Relaxed point defects in Mg2SnGeP4 (I-4)

Each is one defect in a periodic cell, named by the atoms that it adds and removes. Nearby atoms may have rearranged, and its site needn't be the most stable one. Unless it was free, the lattice is the bulk crystal's, which may come from another functional.

One Ge vacancy (Ge7Mg16P32Sn8), relaxed in r2SCAN:
63
Lattice="-11.6536 0 0 0 -11.6536 0 17.4804 17.4804 11.0854" pbc="T T T"
Sn -2.917 -8.712 0.008
Mg -5.749 -0.044 0.016
Mg 0.014 -0.027 0.072
P -4.217 -4.342 1.346
P -7.352 -7.16 1.393
P 1.579 -4.458 1.399
P -7.343 -1.403 1.423
P -4.243 1.349 1.446
P -1.559 -7.176 1.454
P -1.517 -1.399 1.52
P 1.587 1.363 1.472
Ge -2.937 -5.759 2.714
Ge 2.919 -5.827 2.74
Mg -5.842 2.914 2.742
Mg -5.794 -2.95 2.763
Mg 0.035 -2.936 2.782
Ge -2.862 -0.015 2.78
Ge 2.949 -0.017 2.773
Mg -0.009 2.909 2.764
P -4.316 4.51 4.044
P -1.532 -4.484 4.101
P 4.255 -4.455 4.087
P -4.286 -1.35 4.091
P 1.581 -1.375 4.12
P -1.552 1.367 4.108
P 4.274 1.361 4.112
P 1.549 4.46 4.066
Mg -2.928 -2.931 5.525
Sn -0.013 -0.011 5.538
Mg 8.642 2.886 5.482
Sn -0.025 5.758 5.55
Sn 5.782 5.825 5.537
Sn 5.807 -0.024 5.557
Mg 2.855 2.899 5.563
Mg 2.894 8.693 5.616
P 10.24 4.158 6.944
P 7.147 1.534 7.005
P 1.203 1.622 7.047
P 4.433 4.255 7.011
P 7.16 7.364 6.988
P 4.424 10.127 7.046
P 10.307 10.055 6.984
P 1.354 7.242 7.083
Ge 5.787 2.886 8.348
P 11.615 3.001 8.267
Mg 8.737 5.793 8.282
Ge 5.825 8.749 8.325
Ge 11.663 8.705 8.328
Mg 8.742 11.636 8.274
Mg 3.016 5.822 8.399
Mg 2.879 11.757 8.366
P 10.321 13.279 9.478
P 7.177 4.282 9.621
P 10.315 7.315 9.635
P 7.202 10.1 9.645
P 13.012 10.099 9.624
P 4.495 7.396 9.701
P 4.345 13.351 9.715
Sn 14.368 14.982 10.942
Mg 5.768 11.711 11.046
Mg 11.686 11.752 11.036
Sn 8.761 14.571 11.02
Sn 8.762 8.721 11.083

Co in place of one Ge atom (CoGe5Mg12P24Sn6, charge -1, atomic moments summing to 1.7 μB), relaxed in r2SCAN:
48
Lattice="2.9134 -8.7402 -5.5427 2.9134 8.7402 -5.5427 8.7402 -2.9134 5.5427" pbc="T T T"
Mg 5.832 -0.015 -11.063
Mg 5.878 -2.995 -8.317
Ge 8.742 -0.029 -8.312
Mg 5.815 2.922 -8.287
P 4.284 -4.476 -6.975
P 7.384 -1.396 -6.994
P 4.273 1.353 -6.98
Mg 8.79 -2.966 -5.578
Sn 5.82 -5.889 -5.536
Mg 2.92 -2.897 -5.544
Sn 5.88 0.032 -5.549
Mg 2.917 2.919 -5.528
Mg 8.743 2.899 -5.546
Sn 5.809 5.771 -5.53
P 7.177 -4.289 -4.119
P 4.486 -1.518 -4.108
P 10.286 -1.54 -4.087
P 7.107 1.66 -4.097
P 4.561 4.154 -4.065
P 4.443 -7.38 -4.042
P 13.042 -4.304 -4.048
Mg 8.74 -5.833 -2.807
Ge 5.838 -2.906 -2.796
Ge 11.659 -2.917 -2.765
Mg 8.698 0.064 -2.813
Ge 11.652 2.909 -2.757
Mg 2.937 0.013 -2.736
Co 5.832 2.894 -2.747
Mg 8.713 5.802 -2.74
P 7.209 -7.386 -1.464
P 4.479 -4.264 -1.461
P 10.267 -4.274 -1.458
P 7.187 -1.52 -1.468
P 4.438 1.635 -1.51
P 7.186 4.212 -1.504
P 10.289 -10.12 -1.446
P 1.377 -1.559 -1.441
P 10.264 1.557 -1.443
Sn 8.742 -8.75 -0.007
Sn 8.726 -2.895 -0.013
Mg 5.775 0.055 -0.049
Sn 8.73 2.972 -0.01
P 10.097 -7.192 1.448
P 4.276 -1.379 1.431
P 7.397 1.365 1.424
P 7.386 -4.453 1.452
P 10.093 -1.374 1.458
Ge 8.736 0 2.778

Co in place of one Ge atom (CoGe5Mg12P24Sn6, charge +1), loosely relaxed in r2SCAN:
48
Lattice="2.9134 -8.7402 -5.5427 2.9134 8.7402 -5.5427 8.7402 -2.9134 5.5427" pbc="T T T"
Mg 5.792 -2.911 -8.331
P 4.277 -4.46 -6.995
P 7.349 -1.339 -7.027
P 4.272 1.374 -7
Mg 8.713 -2.91 -5.59
Sn 5.844 -5.786 -5.544
Mg 2.91 -2.897 -5.527
Mg 14.554 -2.903 -5.537
Sn 5.806 0.017 -5.532
Sn 11.639 0.02 -5.52
Mg 2.924 2.905 -5.488
Mg 8.721 2.934 -5.483
Sn 5.851 5.817 -5.524
P 4.478 -7.349 -4.12
P 7.21 -4.271 -4.088
P 12.969 -4.271 -4.117
P 4.477 -1.538 -4.069
P 10.261 -1.549 -4.114
P 7.063 1.63 -3.992
P 4.596 4.204 -3.987
Ge 5.818 -8.709 -2.776
Mg 2.914 -5.814 -2.78
Ge 5.845 -2.909 -2.761
Ge 11.622 -2.904 -2.759
Mg 8.747 0.018 -2.758
Co 5.809 2.904 -2.792
Mg 8.699 5.842 -2.757
Mg 8.719 -5.819 -2.732
Mg 2.944 -0.003 -2.74
P 7.053 4.124 -1.559
P 4.565 1.706 -1.539
P 10.256 -10.087 -1.428
P 7.16 -7.366 -1.406
P 4.468 -4.278 -1.443
P 10.269 -4.26 -1.423
P 1.377 -1.558 -1.41
P 7.204 -1.541 -1.442
P 10.29 1.566 -1.421
Sn 8.737 -2.9 0.035
Mg 5.834 0.024 -0.026
Sn 8.693 2.897 0.003
P 4.274 -1.333 1.447
P 10.095 -7.181 1.464
P 7.367 -4.438 1.499
P 10.103 -1.368 1.503
P 7.347 1.373 1.476
Ge 8.748 -5.815 2.791
Ge 8.72 -0.003 2.787

Co in place of one Ge atom (CoGe5Mg12P24Sn6, charge +3, atomic moments summing to 1.2 μB), loosely relaxed in r2SCAN:
48
Lattice="2.9134 -8.7402 -5.5427 2.9134 8.7402 -5.5427 8.7402 -2.9134 5.5427" pbc="T T T"
Mg 5.782 -2.922 -8.362
P 7.344 -1.339 -7.057
P 4.285 -4.464 -7.028
P 4.286 1.37 -7.007
Sn 5.844 -5.79 -5.553
Mg 8.723 -2.925 -5.623
Mg 2.922 -2.924 -5.538
Sn 5.8 -0.017 -5.531
Sn 11.653 0.009 -5.514
Mg 2.918 2.89 -5.489
Mg 8.741 2.92 -5.482
P 4.49 -7.362 -4.142
P 7.222 -4.27 -4.113
P 12.971 -4.254 -4.137
P 4.485 -1.572 -4.072
P 10.28 -1.579 -4.14
P 7.051 1.615 -3.994
P 4.626 4.198 -3.997
Ge 5.835 -8.714 -2.782
Mg 2.928 -5.837 -2.797
Mg 2.941 -0.041 -2.753
Mg 8.781 -0.009 -2.767
Co 5.819 2.892 -2.806
Mg 8.724 -5.853 -2.748
Ge 5.861 -2.935 -2.75
Ge 11.626 -2.923 -2.741
Ge 11.673 2.916 -2.74
P 4.566 1.712 -1.567
P 7.079 4.099 -1.609
P 4.468 -4.301 -1.456
P 7.226 -1.559 -1.46
P 10.256 -10.081 -1.45
P 7.167 -7.376 -1.414
P 10.253 -4.275 -1.439
P 1.385 -1.57 -1.406
P 10.301 1.555 -1.432
Sn 2.956 -2.924 0.005
Sn 8.745 -2.91 0.048
Mg 5.845 0.003 -0.047
Sn 8.71 2.884 0.001
P 4.283 -1.337 1.434
P 7.354 1.362 1.449
P 10.097 -7.181 1.459
P 7.385 -4.46 1.496
P 10.116 -1.385 1.501
Mg 5.82 -2.885 2.753
Ge 8.73 -0.017 2.773
Mg 8.735 -2.9 5.531

Co in place of one Ge atom (CoGe5Mg12P24Sn6, charge -3, atomic moments summing to 1.8 μB), relaxed in r2SCAN:
48
Lattice="2.9134 -8.7402 -5.5427 2.9134 8.7402 -5.5427 8.7402 -2.9134 5.5427" pbc="T T T"
Mg 5.827 -0.008 -11.06
Mg 5.92 -3.004 -8.387
Ge 8.751 -0.043 -8.319
Mg 5.803 2.924 -8.232
P 4.303 -4.467 -6.988
P 7.403 -1.421 -7.016
P 4.294 1.331 -6.921
Sn 5.824 -5.947 -5.576
Mg 8.81 -2.973 -5.589
Mg 2.926 -2.917 -5.55
Sn 5.963 0.018 -5.493
Sn 11.647 -0.005 -5.55
Mg 8.657 2.858 -5.496
Mg 2.97 2.984 -5.509
Sn 5.702 5.807 -5.503
P 7.156 -4.306 -4.144
P 4.482 -1.543 -4.117
P 10.304 -1.549 -4.073
P 4.422 -7.372 -4.014
P 13.055 -4.305 -4.031
P 7.113 1.613 -4.007
P 4.565 4.182 -4.041
Mg 8.694 0.056 -2.853
Mg 8.727 -5.839 -2.831
Ge 5.813 -2.937 -2.788
Mg 2.933 0.017 -2.774
Ge 11.623 2.921 -2.758
Ge 11.691 -2.912 -2.748
Co 5.842 2.919 -2.655
Mg 8.726 5.822 -2.747
P 10.301 -10.098 -1.453
P 7.193 -7.37 -1.456
P 10.27 -4.291 -1.469
P 1.345 -1.504 -1.507
P 7.19 -1.533 -1.483
P 10.264 1.538 -1.451
P 4.428 1.559 -1.527
P 7.24 4.275 -1.503
P 4.442 -4.241 -1.412
Mg 5.757 0.047 -0.07
Sn 8.723 -2.898 -0.032
Sn 8.747 3.003 -0.04
P 7.373 -4.459 1.422
P 4.279 -1.38 1.421
P 10.092 -1.352 1.422
P 7.403 1.374 1.399
P 10.093 -7.19 1.458
Ge 8.746 0.023 2.761

Co in place of one Ge atom (CoGe5Mg12P24Sn6, charge -2, atomic moments summing to 2.5 μB), loosely relaxed in r2SCAN:
48
Lattice="2.9134 -8.7402 -5.5427 2.9134 8.7402 -5.5427 8.7402 -2.9134 5.5427" pbc="T T T"
Mg 5.83 -0.004 -11.068
Mg 5.862 -2.972 -8.355
Ge 8.74 -0.031 -8.312
Mg 5.81 2.92 -8.266
P 4.289 -4.475 -6.976
P 7.387 -1.414 -7.008
P 4.285 1.347 -6.943
Sn 5.839 -5.915 -5.568
Mg 8.796 -2.965 -5.576
Mg 2.922 -2.914 -5.539
Sn 5.923 0.011 -5.526
Mg 8.696 2.865 -5.513
Mg 2.945 2.975 -5.514
Sn 5.746 5.818 -5.53
P 7.171 -4.3 -4.122
P 13.039 -4.293 -4.052
P 4.489 -1.538 -4.111
P 10.303 -1.548 -4.078
P 7.161 1.552 -4.052
P 4.514 4.261 -4.067
P 4.442 -7.37 -4.041
Mg 8.744 -5.834 -2.815
Ge 5.823 -2.932 -2.781
Ge 11.68 -2.911 -2.757
Mg 2.958 0.034 -2.759
Mg 8.716 0.025 -2.819
Co 5.832 2.911 -2.778
Ge 11.636 2.918 -2.751
Mg 8.698 5.799 -2.74
P 10.285 -10.113 -1.457
P 7.203 -7.372 -1.465
P 10.279 -4.281 -1.456
P 1.368 -1.508 -1.492
P 7.189 -1.545 -1.459
P 4.469 1.59 -1.499
P 7.187 4.232 -1.492
P 4.449 -4.258 -1.424
P 10.262 1.548 -1.449
Sn 8.735 -8.747 -0.011
Sn 8.729 -2.907 -0.011
Mg 5.773 0.04 -0.044
Sn 8.731 2.986 -0.03
P 7.376 -4.461 1.443
P 4.269 -1.378 1.433
P 10.1 -1.36 1.438
P 7.404 1.368 1.417
P 10.087 -7.192 1.457
Ge 8.744 0.007 2.77

Co in place of one Ge atom (CoGe5Mg12P24Sn6, atomic moments summing to 0.8 μB), loosely relaxed in r2SCAN:
48
Lattice="2.9134 -8.7402 -5.5427 2.9134 8.7402 -5.5427 8.7402 -2.9134 5.5427" pbc="T T T"
Mg 5.817 0.02 -11.068
Mg 5.851 -2.929 -8.321
Mg 5.822 2.926 -8.3
P 4.282 -4.452 -7.009
P 7.367 -1.329 -6.997
P 4.273 1.367 -6.98
Sn 5.844 -5.832 -5.591
Mg 8.757 -2.921 -5.601
Sn 5.817 0.024 -5.5
Sn 11.638 0.023 -5.517
Mg 2.932 2.907 -5.475
Mg 8.694 2.925 -5.461
Sn 5.84 5.794 -5.479
P 4.47 -7.339 -4.102
P 7.202 -4.287 -4.128
P 13.008 -4.275 -4.082
P 4.458 -1.561 -4.088
P 10.264 -1.538 -4.093
P 7.041 1.65 -3.969
P 4.598 4.154 -3.975
Ge 5.82 -8.705 -2.77
Mg 8.718 -5.822 -2.762
Ge 5.832 -2.932 -2.786
Ge 11.637 -2.904 -2.756
Mg 8.714 0.034 -2.757
Mg 2.892 -0.054 -2.739
Co 5.831 2.916 -2.699
Ge 11.649 2.914 -2.739
P 4.465 1.623 -1.615
P 7.161 4.219 -1.574
P 7.184 -1.556 -1.458
P 10.279 -10.059 -1.426
P 7.164 -7.351 -1.403
P 4.464 -4.274 -1.432
P 10.262 -4.263 -1.437
P 1.358 -1.586 -1.382
P 10.283 1.553 -1.413
Mg 5.808 0.058 -0.078
Mg 11.643 -5.824 -0.003
Sn 8.72 -2.905 0.019
Sn 8.716 2.957 -0.02
P 4.281 -1.309 1.436
P 7.358 1.391 1.429
P 10.093 -7.18 1.471
P 7.364 -4.438 1.503
P 10.086 -1.381 1.489
Mg 5.816 -2.85 2.8
Ge 8.721 0.022 2.764

Co in place of one Ge atom (CoGe5Mg12P24Sn6, charge +2, atomic moments summing to 0.6 μB), relaxed in r2SCAN:
48
Lattice="2.9134 -8.7402 -5.5427 2.9134 8.7402 -5.5427 8.7402 -2.9134 5.5427" pbc="T T T"
Mg 5.77 -2.896 -8.334
P 4.277 -4.459 -7.008
P 7.347 -1.343 -7.037
P 4.269 1.381 -6.993
Mg 8.714 -2.897 -5.595
Sn 5.832 -5.775 -5.541
Mg 2.913 -2.905 -5.527
Sn 5.796 -0.004 -5.538
Sn 11.638 0.022 -5.514
Mg 2.907 2.905 -5.482
Mg 8.732 2.93 -5.479
P 4.484 -7.351 -4.122
P 7.221 -4.271 -4.097
P 12.965 -4.254 -4.119
P 4.478 -1.55 -4.062
P 10.266 -1.553 -4.112
P 7.044 1.62 -3.987
P 4.607 4.212 -3.979
Ge 5.817 -8.704 -2.772
Mg 2.915 -5.826 -2.787
Ge 5.856 -2.921 -2.759
Mg 8.766 0.011 -2.752
Co 5.81 2.904 -2.794
Mg 8.713 -5.825 -2.728
Ge 11.613 -2.908 -2.746
Mg 2.932 -0.024 -2.747
P 7.064 4.119 -1.584
P 4.561 1.723 -1.547
P 10.261 -10.075 -1.422
P 7.157 -7.369 -1.401
P 4.462 -4.285 -1.448
P 10.266 -4.268 -1.418
P 1.373 -1.557 -1.399
P 7.208 -1.548 -1.447
P 10.29 1.574 -1.423
Mg 11.641 -11.635 0.007
Sn 2.945 -2.916 0.015
Sn 8.74 -2.905 0.04
Mg 5.835 0.011 -0.029
Sn 8.699 2.902 0.01
P 10.094 -7.181 1.47
P 7.37 -4.441 1.505
P 10.099 -1.371 1.507
P 4.271 -1.331 1.451
P 7.342 1.379 1.465
Ge 8.756 -5.813 2.798
Mg 5.812 -2.871 2.776
Ge 8.715 -0.002 2.784

One Mg vacancy (Ge8Mg15P32Sn8, net moment 2 μB), relaxed in r2SCAN:
63
Lattice="-11.6536 0 0 0 -11.6536 0 17.4804 17.4804 11.0854" pbc="T T T"
Sn -8.811 -8.769 0.067
Sn -2.843 -8.711 0.067
Mg -0.053 -5.925 0.09
Mg 0.053 0.099 0.09
P -7.372 -7.19 1.416
P -4.269 -4.453 1.439
P 1.547 -4.455 1.413
P -7.384 -1.374 1.439
P -1.547 -1.371 1.413
P -4.281 1.363 1.416
P -1.471 -7.337 1.679
P 1.471 1.511 1.679
Ge -2.899 -5.849 2.731
Ge 2.945 -5.79 2.704
Ge -2.945 -0.037 2.704
Ge 2.899 0.022 2.731
Mg -5.827 -2.913 2.765
Mg 0 -2.913 2.753
Mg -5.827 2.913 2.752
P -1.557 -4.461 4.065
P 4.262 -4.46 4.105
P -4.262 -1.366 4.105
P 1.557 -1.366 4.065
P -1.628 1.305 4.092
P 4.31 1.33 4.066
P -4.31 4.497 4.066
P 1.628 4.522 4.092
Sn 0.016 -0.017 5.51
Sn 5.842 0.005 5.545
Mg 2.92 2.84 5.506
Mg -2.92 2.987 5.506
Sn -0.016 5.844 5.51
Sn 5.811 5.822 5.545
Mg 8.756 8.724 5.556
Mg 2.898 8.756 5.556
P 1.352 1.531 6.978
P 7.21 1.563 6.985
P 4.443 4.264 6.985
P 10.301 4.295 6.978
P 1.35 7.368 7.001
P 7.172 7.37 6.991
P 4.481 10.11 6.991
P 10.303 10.113 7.001
Ge 5.827 2.913 8.327
Ge 11.654 2.913 8.29
Mg 2.92 5.833 8.324
Mg 8.736 5.832 8.313
Ge 5.827 8.74 8.329
Ge 11.654 8.74 8.344
Mg 2.918 11.648 8.313
Mg 8.733 11.647 8.324
P 13.021 4.265 9.613
P 10.286 13.215 9.613
P 7.174 4.306 9.656
P 4.469 7.382 9.652
P 10.248 7.399 9.655
P 7.184 10.099 9.652
P 13.06 10.082 9.655
P 4.48 13.174 9.656
Mg 11.64 5.823 11.057
Mg 11.668 11.658 11.057
Sn 8.739 14.576 11.059
Sn 14.568 14.558 11.059

Si in place of one P atom (Ge6Mg12P23SiSn6, charge +1), relaxed in r2SCAN:
48
Lattice="2.9134 -8.7402 -5.5427 2.9134 8.7402 -5.5427 8.7402 -2.9134 5.5427" pbc="T T T"
Mg 5.822 -0.018 -11.055
Mg 5.858 -2.996 -8.318
Ge 8.705 -0.019 -8.274
Mg 5.793 2.923 -8.261
P 4.171 1.326 -7.086
P 4.318 -4.508 -7.006
P 7.306 -1.368 -6.993
Sn 5.689 0.023 -5.595
Mg 8.65 -2.888 -5.518
Sn 5.746 -5.834 -5.421
Si 6.63 2.2 -4.484
P 4.871 3.834 -4.308
P 10.306 -1.583 -4.171
P 7.171 -4.287 -4.067
P 13.046 -4.339 -4.073
P 4.417 -1.543 -4.112
P 4.401 -7.393 -4.009
Mg 8.708 -5.865 -2.775
Ge 11.61 -2.977 -2.827
Ge 5.827 -2.865 -2.823
Mg 8.897 -0.105 -2.712
Mg 2.904 -0.025 -2.744
Mg 8.73 5.778 -2.701
Ge 5.876 2.746 -2.345
P 10.241 -4.293 -1.481
P 4.514 -4.237 -1.499
P 7.181 -1.489 -1.483
P 10.265 1.601 -1.489
P 10.296 -10.122 -1.43
P 7.182 -7.411 -1.418
P 1.376 -1.586 -1.392
P 7.191 4.292 -1.282
P 4.352 1.469 -1.238
Mg 11.655 -5.833 -0.055
Mg 11.599 -0.039 -0.067
Sn 8.773 -8.74 -0.002
Mg 5.951 -5.705 -0.046
Sn 3.003 -2.918 -0.016
Sn 8.762 -2.871 -0.033
Mg 5.817 -0.076 0.112
Sn 8.745 2.884 0.067
P 10.125 -7.188 1.446
P 7.427 -4.391 1.47
P 10.128 -1.375 1.457
P 7.389 1.328 1.49
P 4.256 -1.422 1.551
Ge 8.779 -5.805 2.75
Ge 8.754 -0.044 2.783

Si in place of one P atom (Ge6Mg12P23SiSn6, charge +3), loosely relaxed in r2SCAN:
48
Lattice="2.9134 -8.7402 -5.5427 2.9134 8.7402 -5.5427 8.7402 -2.9134 5.5427" pbc="T T T"
Mg 5.833 0.006 -11.067
Mg 5.866 -3.086 -8.427
Mg 5.792 2.943 -8.289
P 7.486 -1.543 -7.204
P 4.314 1.305 -7.007
P 4.226 -4.337 -6.941
Sn 6.167 0.034 -5.845
Mg 8.772 -3.012 -5.614
Sn 5.605 -5.731 -5.387
P 10.469 -1.681 -4.271
P 4.58 4.108 -4.187
P 13.084 -4.393 -4.139
P 7.15 -4.232 -4.095
P 4.61 -1.232 -4.058
P 4.4 -7.399 -3.987
Si 6.143 0.363 -3.23
Mg 9.141 -0.192 -2.867
Ge 5.882 -8.779 -2.833
Mg 8.665 -5.819 -2.765
Ge 11.769 -2.988 -2.841
Ge 5.805 -2.864 -2.828
Mg 2.773 0.091 -2.694
Mg 8.735 5.845 -2.727
Ge 5.656 2.8 -2.587
P 7.099 -1.222 -1.726
P 10.275 1.587 -1.555
P 10.337 -10.086 -1.463
P 4.456 -4.194 -1.488
P 10.192 -4.153 -1.527
P 7.209 4.145 -1.528
P 7.184 -7.442 -1.419
P 1.37 -1.565 -1.415
P 4.201 1.637 -1.261
Mg 6.074 -5.598 -0.224
Mg 11.686 0.013 -0.118
Sn 8.852 -8.709 -0.032
Mg 11.583 -5.629 -0.022
Sn 2.944 -2.901 0.027
Mg 5.748 0.123 0.046
Sn 8.731 2.872 -0.011
Sn 8.871 -2.782 0.072
P 10.16 -7.119 1.434
P 7.416 -4.337 1.442
P 4.343 -1.387 1.426
P 10.134 -1.182 1.46
P 7.347 1.416 1.47
Ge 8.784 -5.788 2.736
Ge 8.708 0.098 2.816

Si in place of one P atom (Ge6Mg12P23SiSn6, charge +2, atomic moments summing to 0.5 μB), relaxed in r2SCAN:
48
Lattice="2.9134 -8.7402 -5.5427 2.9134 8.7402 -5.5427 8.7402 -2.9134 5.5427" pbc="T T T"
Mg 5.838 -3 -8.315
Ge 8.71 -0.008 -8.309
Mg 5.776 2.916 -8.319
P 4.164 1.345 -7.097
P 4.314 -4.498 -6.99
P 7.349 -1.391 -7.021
Sn 5.694 -0.041 -5.713
Mg 8.661 -2.894 -5.486
Mg 14.545 -2.918 -5.53
Sn 5.759 -5.827 -5.431
Si 6.425 2.271 -4.542
P 4.807 3.911 -4.275
P 10.33 -1.588 -4.165
P 7.18 -4.3 -4.053
P 13.06 -4.337 -4.069
P 4.474 -1.497 -4.083
P 4.406 -7.394 -4.038
Mg 8.72 -5.869 -2.756
Ge 11.616 -2.994 -2.828
Ge 5.851 -2.888 -2.804
Mg 2.911 0.008 -2.742
Mg 8.727 5.805 -2.712
Mg 8.958 -0.194 -2.628
Ge 5.903 2.803 -2.326
P 10.249 -4.294 -1.466
P 4.446 -4.237 -1.509
P 10.259 1.598 -1.478
P 10.286 -10.108 -1.441
P 7.165 -7.422 -1.422
P 1.352 -1.557 -1.432
P 7.178 -1.517 -1.45
P 4.38 1.493 -1.254
P 7.222 4.326 -1.267
Mg 5.951 -5.696 -0.109
Mg 11.576 -0.042 -0.054
Sn 8.774 -8.735 -0.006
Mg 11.671 -5.809 -0.034
Sn 2.962 -2.864 -0.048
Sn 8.75 -2.898 -0.007
Mg 5.827 -0.06 0.108
Sn 8.752 2.888 0.079
P 10.112 -7.169 1.431
P 7.382 -4.418 1.477
P 4.248 -1.414 1.523
P 10.109 -1.38 1.472
P 7.392 1.338 1.494
Ge 8.757 -5.815 2.746
Ge 8.75 -0.028 2.793

Si in place of one P atom (Ge12Mg24P47SiSn12, charge -1), relaxed in r2SCAN:
96
Lattice="-8.7402 -8.7402 -5.5427 8.7402 -8.7402 -5.5427 5.8268 -5.8268 11.0854" pbc="T T T"
P 1.56 -16.1 -9.63
Mg -0.01 -14.592 -8.273
P 1.536 -18.844 -7.012
P -4.274 -13.02 -6.995
P 1.555 -13 -7.011
Mg 2.97 -14.538 -5.596
Mg 2.899 -20.366 -5.544
Sn 0.049 -17.444 -5.503
Mg -2.882 -14.565 -5.539
Sn -0.009 -11.678 -5.536
Sn 5.846 -11.643 -5.535
Mg -8.73 -8.731 -5.537
Mg -2.902 -8.746 -5.547
Mg 2.903 -8.748 -5.543
P 4.484 -19.033 -4.085
Si 1.46 -15.912 -4.078
P -1.38 -13.17 -4.063
P 4.488 -13.182 -4.097
P -4.471 -10.104 -4.104
P 1.355 -10.123 -4.096
P 7.19 -10.09 -4.094
P -1.343 -7.371 -4.102
P 4.448 -7.386 -4.093
Ge 0.025 -14.572 -2.785
Ge 5.83 -14.559 -2.762
Mg 2.899 -11.675 -2.763
Mg -2.925 -11.638 -2.764
Mg 8.75 -11.638 -2.786
Ge -5.831 -8.748 -2.769
Ge 0.008 -8.746 -2.772
Ge 5.813 -8.738 -2.763
Mg -2.895 -5.822 -2.793
Mg 2.915 -5.824 -2.776
Mg 2.959 -17.504 -2.724
P 7.206 -13.186 -1.464
P -4.423 -7.386 -1.492
P 1.375 -7.383 -1.452
P 4.463 -21.75 -1.442
P -1.384 -15.892 -1.44
P 4.496 -15.916 -1.407
P 1.348 -13.182 -1.419
P -1.362 -10.099 -1.439
P 4.447 -10.113 -1.45
P 7.182 -7.418 -1.442
P -1.361 -4.275 -1.449
Mg -0.002 -17.457 -0.026
Mg 5.841 -17.486 0.032
Sn 2.903 -14.554 -0.01
Sn 8.748 -14.54 -0.005
Mg 5.824 -11.658 0.006
Mg 0.004 -11.642 0.031
Sn -2.916 -8.736 0
Sn 2.923 -8.737 0.006
Mg 0.002 -5.836 0
Sn 2.92 -2.92 -0.005
P 1.561 -16.114 1.445
P 7.398 -16.089 1.445
P 7.378 -10.3 1.429
P 1.556 -4.463 1.441
P 4.275 -18.867 1.462
P -1.552 -13.034 1.462
P 4.265 -13.024 1.456
P 10.105 -13.011 1.458
P 1.559 -10.264 1.472
P -1.558 -7.193 1.455
P 4.287 -7.191 1.452
Ge 2.918 -17.481 2.77
Ge 8.743 -17.459 2.771
Mg 0.013 -14.573 2.771
Mg 5.828 -14.563 2.769
Mg 11.65 -14.555 2.785
Ge -2.903 -11.658 2.775
Ge 2.924 -11.642 2.779
Ge 8.732 -11.638 2.767
Mg -0.001 -8.727 2.785
Mg 5.862 -8.738 2.767
Ge 2.921 -5.821 2.771
P 4.293 -16.125 4.086
P 10.118 -16.117 4.102
P 1.554 -13.008 4.096
P 7.378 -13.015 4.089
P -1.54 -10.292 4.099
P 4.293 -10.281 4.098
P 10.113 -10.307 4.109
P 1.549 -7.174 4.097
P 4.27 -4.455 4.105
Sn 0.006 -11.65 5.548
Sn 5.843 -11.651 5.536
Mg 2.919 -8.731 5.546
Sn 11.642 -11.668 5.558
Sn 5.814 -5.83 5.551
P 1.36 -10.099 6.993
P 7.195 -10.097 6.985
P 4.456 -7.365 7.015
Ge 5.829 -8.738 8.315
P 7.199 -7.38 9.638

Si in place of one P atom (Ge12Mg24P47SiSn12, atomic moments summing to 0.4 μB), relaxed in r2SCAN:
96
Lattice="-8.7402 -8.7402 -5.5427 8.7402 -8.7402 -5.5427 5.8268 -5.8268 11.0854" pbc="T T T"
P 1.549 -16.099 -9.636
Mg -0.014 -14.578 -8.304
P 1.525 -18.849 -7.013
P -4.28 -13.014 -6.995
P 1.542 -13.042 -6.962
Mg 3.06 -14.549 -5.574
Sn -0.014 -11.66 -5.53
Sn 5.844 -11.638 -5.543
Mg -2.912 -8.742 -5.543
P 4.503 -19.053 -4.125
Si 1.346 -15.92 -4.08
P -1.398 -13.165 -4.079
P 4.493 -13.167 -4.068
P -4.481 -10.103 -4.101
P 1.358 -10.111 -4.102
P 7.185 -10.088 -4.095
P -1.347 -7.376 -4.1
P 4.449 -7.354 -4.121
Mg 3.069 -17.515 -2.751
Ge 5.843 -14.557 -2.762
Mg 2.891 -11.654 -2.76
Mg 8.74 -11.653 -2.791
Mg -2.937 -11.631 -2.76
Ge -5.848 -8.748 -2.78
Ge 0.01 -8.742 -2.774
Ge 5.802 -8.726 -2.79
Mg -2.897 -5.825 -2.797
Mg 2.91 -5.821 -2.774
Ge -0.044 -14.531 -2.736
P -1.354 -10.103 -1.451
P 4.445 -10.096 -1.461
P -4.428 -7.404 -1.493
P 1.37 -7.379 -1.454
P 7.164 -7.386 -1.471
P -1.368 -4.275 -1.451
P 4.453 -21.74 -1.45
P -1.397 -15.907 -1.426
P 4.484 -15.897 -1.413
P 1.341 -13.174 -1.418
P 7.207 -13.199 -1.448
Mg 5.828 -23.295 -0.002
Sn 2.905 -20.37 -0.016
Mg -0.008 -17.462 -0.003
Mg 5.838 -17.478 0.022
Sn 8.743 -14.561 0.011
Sn 2.889 -14.548 0.005
Mg 5.807 -11.66 -0.009
Mg -0.002 -11.633 0.038
Mg 11.631 -11.645 -0.013
Sn -2.894 -8.739 -0.013
Sn 2.914 -8.735 0.002
Sn 8.705 -8.745 -0.022
Mg 0.002 -5.831 -0.004
Mg 5.828 -5.828 0.003
Sn 2.912 -2.92 -0.001
P 7.35 -10.297 1.438
P 1.553 -4.466 1.443
P 4.27 -18.848 1.451
P 1.554 -16.112 1.453
P 7.385 -16.107 1.47
P -1.553 -13.035 1.461
P 4.259 -13.019 1.457
P 10.096 -13.013 1.457
P 1.557 -10.264 1.469
P -1.553 -7.194 1.453
P 4.271 -7.192 1.454
Ge 2.915 -17.478 2.774
Ge 8.735 -17.49 2.792
Mg 0.004 -14.574 2.778
Mg 5.825 -14.555 2.776
Mg 11.64 -14.558 2.786
Ge -2.898 -11.66 2.776
Ge 2.913 -11.641 2.783
Ge 8.731 -11.633 2.756
Mg 0.002 -8.728 2.786
Mg 5.828 -8.734 2.776
Ge 2.911 -5.824 2.775
P 4.287 -16.12 4.089
P 10.104 -16.124 4.102
P 1.546 -13.011 4.094
P 7.379 -12.996 4.089
P -1.546 -10.287 4.096
P 4.282 -10.285 4.104
P 10.11 -10.245 4.053
P 1.545 -7.179 4.105
P 4.27 -4.461 4.099
Mg 8.729 -14.564 5.534
Sn -0.001 -11.653 5.543
Sn 5.832 -11.649 5.541
Mg 2.909 -8.735 5.554
Sn 5.802 -5.824 5.563
P 1.349 -10.108 6.998
P 7.185 -10.101 6.992
P 4.449 -7.365 7.016
Ge 5.824 -8.735 8.318
P 7.194 -7.382 9.64
